Relaxed structures: Fm-3m Fe3Si(110) on Pm-3m TaIr3(100)

2 cells of Fe3Si(110) on 3 of TaIr3(100), with [1-10] along [010]; the film is strained by +3.9% and −2.0% in the plane and −1.1% along its normal. The learned potential PET-MAD placed the film on the substrate, for up to three pairs of terminations. DFT then relaxed up to 6 Å on each side of the interface, with the rest of the substrate held and the rest of the film rigid, and the same atoms of each slab alone.

The interface (36 Fe, 27 Ir, 12 Si and 9 Ta atoms), relaxed in r2SCAN+rVV10:
84
Lattice="3.886 0 0 0 11.658 0 0 0 35.84" pbc="T T F"
Ir 1.945 1.939 7.097
Ta 0.005 3.884 7.102
Ir 1.945 5.825 7.097
Ta 0.005 7.77 7.102
Ir 1.945 9.711 7.097
Ta 0.005 11.656 7.102
Ir 1.945 -0.001 8.98
Ir 0.002 1.939 8.98
Ir 1.945 3.885 8.98
Ir 0.002 5.825 8.98
Ir 1.945 7.771 8.98
Ir 0.002 9.711 8.98
Ir 1.942 1.942 10.941
Ir 1.942 5.828 10.941
Ir 1.942 9.714 10.941
Ta 0.001 -0.001 10.987
Ta 0.001 3.885 10.987
Ta 0.001 7.771 10.987
Ir 1.943 -0.001 12.856
Ir 3.885 1.942 12.882
Ir 1.943 3.889 12.882
Ir 0 5.828 12.889
Ir 1.943 7.767 12.882
Ir 3.885 9.714 12.881
Ir 1.942 1.923 14.822
Ir 1.942 9.733 14.821
Ta 3.884 -0.001 14.868
Ta 3.886 3.887 14.922
Ir 1.943 5.828 14.867
Ta 3.886 7.769 14.919
Ir 1.942 3.837 16.689
Ir 1.942 7.821 16.688
Ir 1.941 11.656 16.712
Ir 3.884 1.919 16.806
Ir 0 5.83 16.764
Ir 3.884 9.736 16.805
Fe 1.934 1.631 18.687
Fe 1.934 10.011 18.684
Fe 3.879 11.651 18.705
Si 3.873 3.092 18.933
Si 3.873 8.544 18.924
Fe 1.928 4.504 18.958
Fe 1.928 7.127 18.951
Fe 3.867 5.815 19.195
Fe 3.871 1.418 20.716
Fe 3.871 10.218 20.712
Si 1.929 11.647 20.708
Fe 1.928 2.86 20.839
Fe 1.928 8.774 20.834
Fe 3.87 4.333 20.981
Si 1.927 5.819 21.012
Fe 3.87 7.304 20.976
Fe 1.926 1.41 22.784
Si 3.869 2.803 22.789
Fe 1.927 4.311 22.841
Fe 1.927 7.327 22.839
Si 3.869 8.832 22.787
Fe 1.926 10.224 22.782
Fe 3.869 11.646 22.752
Fe 3.869 5.82 22.878
Fe 3.869 1.446 24.771
Fe 1.926 2.904 24.771
Fe 3.869 4.361 24.771
Si 1.926 5.818 24.771
Fe 3.869 7.275 24.771
Fe 1.926 8.732 24.771
Fe 3.869 10.19 24.771
Si 1.926 11.647 24.771
Fe 1.926 1.446 26.733
Si 3.869 2.904 26.733
Fe 1.926 4.361 26.733
Fe 3.869 5.818 26.733
Fe 1.926 7.275 26.733
Si 3.869 8.732 26.733
Fe 1.926 10.19 26.733
Fe 3.869 11.647 26.733
Fe 3.869 1.446 28.695
Fe 1.926 2.904 28.695
Fe 3.869 4.361 28.695
Si 1.926 5.818 28.695
Fe 3.869 7.275 28.695
Fe 1.926 8.732 28.695
Fe 3.869 10.19 28.695
Si 1.926 11.647 28.695

The strained slab of Fm-3m Fe3Si(110) alone (36 Fe and 12 Si atoms), relaxed in r2SCAN+rVV10:
48
Lattice="3.886 0 0 0 11.658 0 0 0 23.04" pbc="T T F"
Fe 1.926 1.476 6.523
Fe 1.926 4.324 6.524
Fe 1.926 7.305 6.523
Fe 1.926 10.153 6.524
Si 3.869 2.9 6.648
Si 3.869 8.729 6.648
Fe 3.869 5.814 6.696
Fe 3.869 11.643 6.696
Fe 3.87 1.436 8.575
Fe 1.927 2.9 8.578
Fe 3.87 4.363 8.574
Si 1.927 5.814 8.557
Fe 3.87 7.265 8.575
Fe 1.927 8.729 8.578
Fe 3.87 10.192 8.574
Si 1.927 11.643 8.557
Fe 1.927 1.438 10.541
Si 3.87 2.9 10.52
Fe 1.927 4.361 10.541
Fe 3.87 5.814 10.541
Fe 1.927 7.267 10.541
Si 3.87 8.729 10.52
Fe 1.927 10.19 10.541
Fe 3.87 11.643 10.541
Fe 3.871 1.442 12.501
Fe 1.928 2.899 12.501
Fe 3.871 4.357 12.501
Si 1.928 5.814 12.501
Fe 3.871 7.271 12.501
Fe 1.928 8.728 12.501
Fe 3.871 10.186 12.501
Si 1.928 11.643 12.501
Fe 1.928 1.442 14.463
Si 3.871 2.899 14.463
Fe 1.928 4.357 14.463
Fe 3.871 5.814 14.463
Fe 1.928 7.271 14.463
Si 3.871 8.728 14.463
Fe 1.928 10.186 14.463
Fe 3.871 11.643 14.463
Fe 3.871 1.442 16.425
Fe 1.928 2.899 16.425
Fe 3.871 4.357 16.425
Si 1.928 5.814 16.425
Fe 3.871 7.271 16.425
Fe 1.928 8.728 16.425
Fe 3.871 10.186 16.425
Si 1.928 11.643 16.425

The interface (36 Fe, 27 Ir, 12 Si and 9 Ta atoms), relaxed in r2SCAN+rVV10:
84
Lattice="3.886 0 0 0 11.658 0 0 0 35.84" pbc="T T F"
Ir 0.003 1.944 7.091
Ir 1.947 3.883 7.091
Ir 0.003 5.83 7.091
Ir 1.947 7.769 7.091
Ir 0.003 9.716 7.091
Ir 1.947 11.655 7.091
Ta 0.002 0 8.878
Ir 1.942 1.941 8.92
Ta 0.002 3.886 8.878
Ir 1.942 5.827 8.92
Ta 0.002 7.772 8.878
Ir 1.942 9.713 8.92
Ir 1.943 0 10.892
Ir 0 1.941 10.892
Ir 1.943 3.886 10.892
Ir 0 5.827 10.892
Ir 1.943 7.772 10.892
Ir 0 9.713 10.892
Ta 3.874 -0.001 12.786
Ir 1.932 1.939 12.83
Ta 0.004 3.883 12.784
Ir 1.96 5.829 12.821
Ta 0.004 7.773 12.785
Ir 1.933 9.717 12.831
Ir 1.911 -0.001 14.793
Ir 3.857 1.945 14.785
Ir 1.964 3.88 14.783
Ir 0.045 5.828 14.763
Ir 1.965 7.777 14.784
Ir 3.859 9.711 14.787
Ta 3.818 0 16.606
Ta 0.047 3.909 16.636
Ta 0.052 7.746 16.636
Ir 2.033 5.828 16.703
Ir 1.872 1.94 16.785
Ir 1.874 9.718 16.788
Fe 1.552 0.009 18.772
Fe 3.438 1.552 18.767
Fe 3.434 10.126 18.771
Fe 3.11 4.452 18.912
Fe 1.113 5.845 18.942
Fe 3.106 7.236 18.91
Si 1.303 3.042 18.965
Si 1.294 8.637 18.97
Fe 1.286 1.441 20.742
Fe 1.285 10.241 20.744
Si 3.256 0.012 20.798
Fe 3.223 2.915 20.838
Fe 3.221 8.767 20.841
Fe 1.257 4.397 20.9
Si 3.196 5.843 20.896
Fe 1.255 7.285 20.904
Fe 1.285 0.013 22.761
Fe 3.218 1.459 22.779
Si 1.285 2.876 22.771
Fe 3.234 4.362 22.803
Fe 1.286 5.84 22.826
Fe 3.233 7.32 22.805
Si 1.284 8.807 22.772
Fe 3.217 10.224 22.78
Si 3.255 0.013 24.745
Fe 1.312 1.47 24.745
Fe 3.255 2.927 24.745
Fe 1.312 4.384 24.745
Si 3.255 5.841 24.745
Fe 1.312 7.299 24.745
Fe 3.255 8.756 24.745
Fe 1.312 10.213 24.745
Fe 1.312 0.013 26.707
Fe 3.255 1.47 26.707
Si 1.312 2.927 26.707
Fe 3.255 4.384 26.707
Fe 1.312 5.841 26.707
Fe 3.255 7.299 26.707
Si 1.312 8.756 26.707
Fe 3.255 10.213 26.707
Si 3.255 0.013 28.669
Fe 1.312 1.47 28.669
Fe 3.255 2.927 28.669
Fe 1.312 4.384 28.669
Si 3.255 5.841 28.669
Fe 1.312 7.299 28.669
Fe 3.255 8.756 28.669
Fe 1.312 10.213 28.669
